Relaxed surfaces of Th2Ca6Sc15HfO32 (Pm)

Miller indices refer to the conventional cell with roughly a = 9.5 Å, b = 6.3 Å, c = 11.2 Å, beta = 90.0°. A slab's termination, or an adsorbate's site, needn't be the most stable one. Unless it was free, the lattice is the bulk crystal's, which may come from another functional.

A (100) slab (12 Ca, 2 Hf, 64 O, 30 Sc and 4 Th atoms), relaxed in r2SCAN with the first 64 atoms held:
112
Lattice="6.3081 0 0 0 11.209 0 0 0 34.6547" pbc="T T F"
O 0 7.607 12.255
O 3.154 7.613 12.253
Ca 0 3.914 12.618
Ca 1.584 9.504 12.556
Ca 4.725 9.504 12.556
Ca 3.154 3.866 12.662
O 1.536 1.93 12.972
O 4.773 1.93 12.972
O 1.577 5.351 13.796
O 4.731 5.351 13.796
Sc 0 6.781 14.176
Sc 3.154 6.783 14.169
O 0 10.397 14.173
O 3.154 10.36 14.187
Hf 0 1.271 14.291
Sc 3.154 1.255 14.292
O 1.573 7.992 14.892
O 4.735 7.992 14.892
O 0 3.147 15.129
O 3.154 3.151 15.132
Sc 1.595 10.006 15.65
Sc 4.713 10.006 15.65
Sc 1.588 4.382 15.733
Sc 4.72 4.382 15.733
O 1.535 0.879 15.755
O 4.773 0.879 15.755
O 0 5.82 16.135
O 3.154 5.824 16.131
O 0 9.328 16.97
O 3.154 9.325 16.976
Th 1.577 7.369 17.327
Th 4.731 7.369 17.327
Ca 0 1.709 17.443
Ca 3.154 1.719 17.376
O 1.58 3.656 17.744
O 4.728 3.656 17.744
O 1.58 0.26 18.572
O 4.728 0.26 18.572
O 0 6.399 18.973
O 3.154 6.394 18.974
Sc 0 10.052 18.994
Sc 3.154 10.058 18.997
Sc 0 4.293 19.085
Sc 3.154 4.285 19.102
O 1.577 8.715 19.427
O 4.731 8.715 19.427
O 0 2.39 19.93
O 3.154 2.393 19.96
Sc 1.578 1.178 20.49
Sc 4.73 1.178 20.49
O 1.575 4.716 20.522
O 4.733 4.716 20.522
Sc 1.578 6.794 20.482
Sc 4.73 6.794 20.482
O 0 10.908 20.901
O 3.154 10.911 20.901
O 0 7.575 21.772
O 3.154 7.581 21.77
Ca 0 3.882 22.136
Ca 1.584 9.472 22.074
Ca 4.725 9.472 22.074
Ca 3.154 3.834 22.18
O 1.536 1.898 22.489
O 4.773 1.898 22.489
Th 1.583 7.469 8.007
Ca 0.006 1.83 8.078
Ca 3.155 1.836 8.07
O 1.584 3.536 8.436
O 4.731 3.538 8.432
O 4.733 0.322 9.022
O 1.581 0.357 9.049
O 0.135 6.488 9.429
O 3.026 6.485 9.432
Sc 3.181 10.081 9.469
Sc 6.285 10.078 9.471
Sc 3.167 4.338 9.576
Sc 6.302 4.34 9.556
O 1.579 8.746 9.991
O 4.733 8.964 10.187
O 6.295 2.447 10.522
O 3.173 2.452 10.552
Sc 4.735 6.984 10.674
Sc 1.579 1.217 10.993
Sc 4.734 1.216 11.004
O 4.739 4.886 10.968
O 1.58 4.775 11.059
Sc 1.58 6.812 11.085
O 0.03 10.977 11.409
O 3.128 10.979 11.406
O 4.731 5.332 23.255
O 1.575 5.382 23.343
Sc 0.025 6.841 23.681
Sc 3.127 6.844 23.678
O 3.182 10.349 23.715
O 6.259 10.379 23.673
Hf 0.037 1.256 23.95
Sc 3.129 1.248 23.979
O 1.573 8.079 24.09
O 4.731 7.972 24.309
O 0.069 3.277 24.581
O 3.084 3.3 24.573
O 1.553 0.691 25.142
O 4.755 0.889 25.146
Sc 4.724 4.376 25.053
Sc 4.716 10.083 25.102
Sc 1.589 4.542 25.194
Sc 1.593 9.752 25.264
O 3.29 5.875 25.641
O 6.171 5.874 25.641
O 3.302 9.124 26.319
O 6.16 9.123 26.302
Th 4.742 7.429 26.639

A (100) slab (12 Ca, 2 Hf, 64 O, 30 Sc and 4 Th atoms), relaxed in r2SCAN with the first 64 atoms held:
112
Lattice="6.3081 0 0 0 11.209 0 0 0 34.6107" pbc="T T F"
O 0 9.328 12.118
O 3.154 9.325 12.123
Ca 3.154 1.719 12.524
Th 1.577 7.369 12.475
Th 4.731 7.369 12.475
Ca 0 1.709 12.591
O 1.58 3.656 12.892
O 4.728 3.656 12.892
O 1.58 0.26 13.719
O 4.728 0.26 13.719
O 0 6.399 14.121
O 3.154 6.394 14.122
Sc 0 10.052 14.141
Sc 3.154 10.058 14.144
Sc 0 4.293 14.233
Sc 3.154 4.285 14.25
O 1.577 8.715 14.575
O 4.731 8.715 14.575
O 0 2.39 15.078
O 3.154 2.393 15.108
Sc 1.578 1.178 15.638
Sc 4.73 1.178 15.638
Sc 1.578 6.794 15.63
Sc 4.73 6.794 15.63
O 1.575 4.716 15.67
O 4.733 4.716 15.67
O 0 10.908 16.049
O 3.154 10.911 16.049
O 0 7.575 16.92
O 3.154 7.581 16.918
Ca 1.584 9.472 17.221
Ca 4.725 9.472 17.221
Ca 3.154 3.834 17.327
Ca 0 3.882 17.283
O 1.536 1.898 17.637
O 4.773 1.898 17.637
O 1.577 5.319 18.461
O 4.731 5.319 18.461
Sc 0 6.749 18.841
Sc 3.154 6.751 18.834
O 0 10.365 18.838
O 3.154 10.328 18.852
Hf 0 1.239 18.956
Sc 3.154 1.223 18.957
O 1.573 7.96 19.557
O 4.735 7.96 19.557
O 0 3.115 19.794
O 3.154 3.119 19.797
Sc 1.595 9.974 20.315
Sc 4.713 9.974 20.315
O 1.535 0.847 20.42
O 4.773 0.847 20.42
Sc 1.588 4.35 20.398
Sc 4.72 4.35 20.398
O 0 5.788 20.8
O 3.154 5.792 20.796
O 0 9.296 21.635
O 3.154 9.293 21.641
Ca 3.154 1.687 22.041
Th 1.577 7.337 21.992
Th 4.731 7.337 21.992
Ca 0 1.677 22.108
O 1.58 3.624 22.409
O 4.728 3.624 22.409
Ca 3.154 3.694 8.057
O 1.638 1.928 8.305
O 4.67 1.928 8.305
O 1.66 5.37 8.96
O 4.648 5.37 8.96
Hf 0 1.393 9.316
Sc 3.154 1.146 9.447
Sc 0 6.567 9.414
O 3.154 10.334 9.425
O 0 10.524 9.375
Sc 3.154 6.723 9.496
O 1.529 7.852 10.126
O 4.78 7.852 10.126
O 3.154 3.144 10.361
O 0 3.067 10.535
Sc 1.557 10.009 10.579
Sc 4.752 10.009 10.579
O 1.579 0.841 10.93
O 4.729 0.841 10.93
Sc 1.577 4.285 10.882
Sc 4.731 4.285 10.882
O 0 5.756 11.273
O 3.154 5.766 11.321
O 1.567 0.21 23.24
O 4.741 0.21 23.24
O 3.154 6.316 23.649
O 0 6.372 23.6
Sc 0 10.004 23.632
Sc 3.154 10.006 23.641
Sc 0 4.271 23.701
Sc 3.154 4.19 24.015
O 1.584 8.674 24.013
O 4.724 8.674 24.013
O 3.154 2.22 24.528
O 0 2.345 24.604
Sc 1.574 1.097 25.15
Sc 4.734 1.097 25.15
O 1.49 4.718 25.205
O 4.819 4.718 25.205
Sc 1.584 6.777 25.173
Sc 4.724 6.777 25.173
O 0 10.773 25.555
O 3.154 10.828 25.598
O 0 7.626 26.24
O 3.154 7.655 26.229
Ca 1.572 9.359 26.616
Ca 4.736 9.359 26.616
Ca 0 3.744 26.677

A (001) slab (6 Ca, 1 Hf, 32 O, 15 Sc and 2 Th atoms), relaxed in r2SCAN with the first 24 atoms held:
56
Lattice="6.3081 0 0 0 9.5174 0 0 0 26.0903" pbc="T T F"
O 1.575 5.533 11.067
O 4.733 5.533 11.067
Sc 1.588 0.745 11.417
Sc 4.72 0.745 11.417
Sc 0 4.098 11.495
Sc 3.154 4.114 11.503
Ca 0 7.149 11.896
Ca 3.154 7.193 11.944
O 1.58 2.759 12.136
O 4.728 2.759 12.136
O 0 0.145 12.654
O 3.154 0.148 12.651
O 0 4.949 13.396
O 3.154 4.979 13.392
O 1.536 7.509 13.879
O 4.773 7.509 13.879
Ca 3.154 2.397 14.075
Ca 0 2.464 14.085
Hf 0 8.831 14.533
Sc 3.154 8.832 14.549
Sc 1.578 5.513 14.605
Sc 4.73 5.513 14.605
O 1.535 0.779 14.92
O 4.773 0.779 14.92
O 1.578 0.037 7.989
O 4.73 0.037 7.989
Th 1.577 2.2 8.405
Th 4.731 2.2 8.405
O 0 6.716 8.636
O 3.154 6.713 8.619
Sc 1.578 5.563 9.034
Sc 4.73 5.563 9.034
Sc 0 8.701 9.002
Sc 3.154 8.693 9
O 0 3.965 9.317
O 3.154 3.967 9.322
O 0 1.208 10.005
O 3.154 1.207 10.004
O 1.578 8.377 10.52
O 4.73 8.377 10.52
O 1.579 3.627 15.457
O 4.729 3.627 15.457
O 0 6.068 15.946
O 3.154 6.073 15.941
O 0 8.783 16.671
O 3.154 8.813 16.752
Sc 1.586 0.889 16.958
Sc 4.722 0.889 16.958
Sc 0 4.078 17.071
Sc 3.154 4.088 17.056
Ca 1.583 7.017 17.327
Ca 4.726 7.017 17.327
O 0 1.993 17.415
O 3.154 2.016 17.385
O 1.578 4.897 17.979
O 4.731 4.897 17.979

A (201) slab (18 Ca, 3 Hf, 96 O, 45 Sc and 6 Th atoms), relaxed in r2SCAN with the first 70 atoms held:
168
Lattice="6.3081 0 0 0 24.3252 0 0 0 28.8656" pbc="T T F"
Sc 0 5.929 12.075
Sc 3.154 5.927 12.067
Sc 1.595 9.473 12.169
Sc 4.713 9.473 12.169
O 1.58 14.764 12.196
O 4.728 14.764 12.196
O 1.577 4.463 12.284
O 4.731 4.463 12.284
O 1.573 7.323 12.26
O 4.735 7.323 12.26
O 0 17.769 12.253
O 3.154 17.765 12.256
O 0 22.673 12.263
O 3.154 22.676 12.262
Ca 3.154 12.837 12.615
Ca 0 12.854 12.68
O 1.536 0.993 12.865
O 4.773 0.993 12.865
Sc 0 15.875 13.181
Sc 3.154 15.874 13.199
Sc 1.578 18.723 13.488
Sc 4.73 18.723 13.488
O 0 9.366 13.65
O 3.154 9.365 13.656
Ca 1.584 21.81 13.904
Ca 4.725 21.81 13.904
O 3.154 5.813 14.249
Hf 0 0.902 14.337
Sc 3.154 0.888 14.343
O 0 5.811 14.253
O 1.58 11.963 14.286
O 4.728 11.963 14.286
O 1.575 16.827 14.338
O 4.733 16.827 14.338
O 0 2.957 14.373
O 3.154 2.961 14.375
Sc 1.588 4.33 14.446
Sc 4.72 4.33 14.446
O 0 19.947 14.369
O 3.154 19.951 14.365
Th 1.577 7.702 14.745
Th 4.731 7.702 14.745
O 0 14.454 14.703
O 3.154 14.469 14.729
O 0 23.264 15.043
O 3.154 23.236 15.07
Sc 0 10.823 15.229
Sc 3.154 10.83 15.229
Sc 1.578 13.558 15.692
Sc 4.73 13.558 15.692
O 1.535 1.115 15.837
O 4.773 1.115 15.837
Ca 0 16.69 16.149
O 1.577 9.763 16.15
O 4.731 9.763 16.15
Ca 3.154 16.663 16.208
Sc 0 19.938 16.46
Sc 3.154 19.937 16.453
O 1.58 4.449 16.581
O 4.728 4.449 16.581
O 3.154 7.45 16.642
O 0 7.453 16.639
O 0 12.358 16.649
O 3.154 12.36 16.648
O 1.573 21.333 16.645
O 4.735 21.333 16.645
Sc 1.595 23.482 16.555
Sc 4.713 23.482 16.555
O 1.577 18.473 16.67
O 4.731 18.473 16.67
O 1.579 0.731 8.056
O 4.729 0.731 8.056
O 0 3.88 8.071
O 3.154 3.88 8.072
Ca 0 23.377 8.44
Ca 3.154 23.381 8.437
Sc 0 1.935 8.733
Sc 3.154 1.941 8.749
O 1.554 10.503 8.851
O 4.754 10.503 8.851
Sc 1.577 4.649 9.04
Sc 4.731 4.649 9.04
Ca 1.581 7.981 9.575
Ca 4.727 7.981 9.575
O 0 19.401 9.578
O 3.154 19.4 9.578
Sc 3.154 11.159 9.843
O 0 16.062 9.844
O 3.154 16.064 9.829
O 0 6.021 9.939
O 3.154 6.024 9.937
Hf 0 11.164 9.858
O 1.578 22.275 9.856
O 4.731 22.275 9.856
O 1.578 2.859 9.998
O 4.73 2.859 9.998
O 0 13.259 9.958
O 3.154 13.279 10.042
Sc 1.588 14.627 10.139
Sc 4.72 14.627 10.139
Th 1.577 17.954 10.338
Th 4.731 17.954 10.338
O 0 0.473 10.397
O 3.154 0.484 10.417
O 0 9.177 10.754
O 3.154 9.164 10.758
Sc 0 21.07 10.817
Sc 3.154 21.072 10.814
Sc 1.576 23.87 11.324
Sc 4.732 23.87 11.324
O 1.539 11.403 11.501
O 4.769 11.403 11.501
Ca 0 2.664 11.739
Ca 3.154 2.64 11.792
O 1.578 20.124 11.835
O 4.73 20.124 11.835
Ca 3.154 2.48 17.126
Ca 0 2.498 17.178
O 1.538 14.988 17.267
O 4.77 14.988 17.267
Sc 0 5.502 17.622
Sc 3.154 5.496 17.625
Sc 1.578 8.417 17.879
Sc 4.731 8.417 17.879
O 0 23.309 17.987
O 3.154 23.379 17.965
Ca 1.582 11.549 18.288
Ca 4.726 11.549 18.288
O 3.154 17.033 18.615
O 0 19.745 18.564
O 1.574 1.613 18.686
O 4.734 1.613 18.686
O 1.576 6.529 18.7
O 4.732 6.529 18.7
O 0 9.616 18.679
O 3.154 9.619 18.682
O 0 17.008 18.651
Sc 1.572 18.289 18.732
Sc 4.737 18.289 18.732
O 3.154 19.807 18.72
Hf 0 14.904 18.857
Sc 3.154 14.939 18.885
O 0 4.147 19.083
O 3.154 4.147 19.087
Th 1.558 21.75 19.174
Th 4.75 21.75 19.174
O 0 12.902 19.332
O 3.154 12.903 19.408
Sc 0 0.494 19.775
Sc 3.154 0.497 19.755
O 1.555 14.956 20.139
O 4.753 14.956 20.139
Sc 1.579 3.155 20.179
Sc 4.729 3.155 20.179
O 1.584 23.603 20.318
O 4.724 23.603 20.318
Ca 0 6.566 20.549
Ca 3.154 6.569 20.55
Sc 0 9.716 20.73
Sc 3.154 9.719 20.736
O 1.571 11.038 20.803
O 4.737 11.038 20.803
O 0 2.114 20.907
O 3.154 2.116 20.903
O 1.579 8.298 20.894
O 4.729 8.298 20.894
Sc 1.626 13.07 20.985
Sc 4.682 13.07 20.985

A (10-1) slab (12 Ca, 2 Hf, 64 O, 30 Sc and 4 Th atoms), relaxed in r2SCAN with the first 46 atoms held:
112
Lattice="6.3081 0 0 0 14.7289 0 0 0 30.1059" pbc="T T F"
Sc 0 0.619 12.371
Sc 3.154 0.602 12.379
O 3.154 8.415 12.553
O 0 8.452 12.566
Th 1.577 4.103 13.017
Th 4.731 4.103 13.017
Sc 1.595 7.199 13.44
Sc 4.713 7.199 13.44
O 1.536 11.321 13.421
O 4.773 11.321 13.421
O 0 2.299 13.646
O 3.154 2.295 13.644
O 1.575 0.014 13.741
O 4.733 0.014 13.741
O 0 5.829 14.011
O 3.154 5.823 14.013
Hf 0 9.965 14.002
Sc 3.154 9.953 13.993
Ca 3.154 12.998 14.436
Ca 0 13.064 14.434
O 1.535 8.721 14.867
O 4.773 8.721 14.867
Sc 1.578 1.625 15.053
Sc 4.73 1.625 15.053
O 1.577 3.774 15.49
O 4.731 3.774 15.49
O 0 10.856 15.854
O 3.154 10.857 15.859
Sc 0 5.073 16.022
Sc 3.154 5.076 16.029
O 1.577 13.399 16.261
O 4.731 13.399 16.261
O 0 1.388 16.542
O 3.154 1.394 16.545
O 1.58 6.428 16.616
O 4.728 6.428 16.616
Ca 3.154 8.314 16.646
Ca 0 8.263 16.691
Sc 1.588 11.408 17.113
Sc 4.72 11.408 17.113
Sc 0 14.245 17.475
Sc 3.154 14.251 17.47
Ca 1.584 2.641 17.998
Ca 4.725 2.641 17.998
O 0 4.495 18.031
O 3.154 4.497 18.033
Sc 1.575 7.968 8.171
O 1.578 9.969 8.338
O 4.732 10.112 8.417
O 3.151 1.896 8.849
Sc 3.175 11.207 8.804
Sc 6.289 11.205 8.805
O 0.003 1.893 8.852
O 1.577 4.809 9.17
O 4.732 4.775 9.215
O 1.577 12.721 9.285
O 4.731 12.725 9.288
O 2.983 7.582 9.443
O 0.173 7.585 9.451
Ca 3.156 14.527 9.527
Ca 6.307 14.52 9.532
Sc 1.577 2.793 9.667
Sc 4.731 2.785 9.679
Sc 0.001 5.606 10.162
Sc 3.154 5.605 10.161
Ca 4.729 8.691 10.388
O 0.02 10.738 10.766
O 3.135 10.741 10.764
Ca 1.589 8.85 10.903
O 1.581 0.906 11.021
O 4.728 0.916 11.023
O 0.006 3.627 11.207
O 3.149 3.633 11.207
Sc 1.575 12.111 11.417
Sc 4.732 12.057 11.434
O 4.735 6.111 11.623
O 1.574 6.07 11.668
O 3.165 13.31 11.834
O 6.297 13.327 11.812
O 1.578 9.528 18.107
O 4.731 9.585 18.154
O 0.03 12.257 18.396
O 3.125 12.259 18.394
O 1.575 0.033 18.733
O 4.733 0.044 18.741
Sc 1.577 5.894 18.677
Sc 4.733 5.87 18.669
O 3.177 7.139 19.025
O 6.287 7.153 19.004
Sc 0.055 9.199 19.625
Sc 3.101 9.193 19.623
O 3.164 2.257 19.788
O 6.296 2.307 19.789
Th 4.732 12.723 20.234
Th 1.576 12.548 20.393
Sc 1.588 0.943 20.658
Sc 4.715 0.987 20.694
O 1.55 5.11 20.704
O 4.76 5.117 20.706
O 1.583 8.404 20.846
O 4.727 8.555 20.911
O 3.241 10.879 20.912
O 6.216 10.878 20.921
O 0.013 14.339 21.061
O 3.139 14.332 21.074
Sc 3.152 3.643 21.248
Hf 0.003 3.679 21.277
Ca 0.01 6.936 21.527
Ca 3.144 6.892 21.493
O 1.558 2.621 21.958
O 4.75 2.637 21.983
Sc 4.724 10.158 22.132
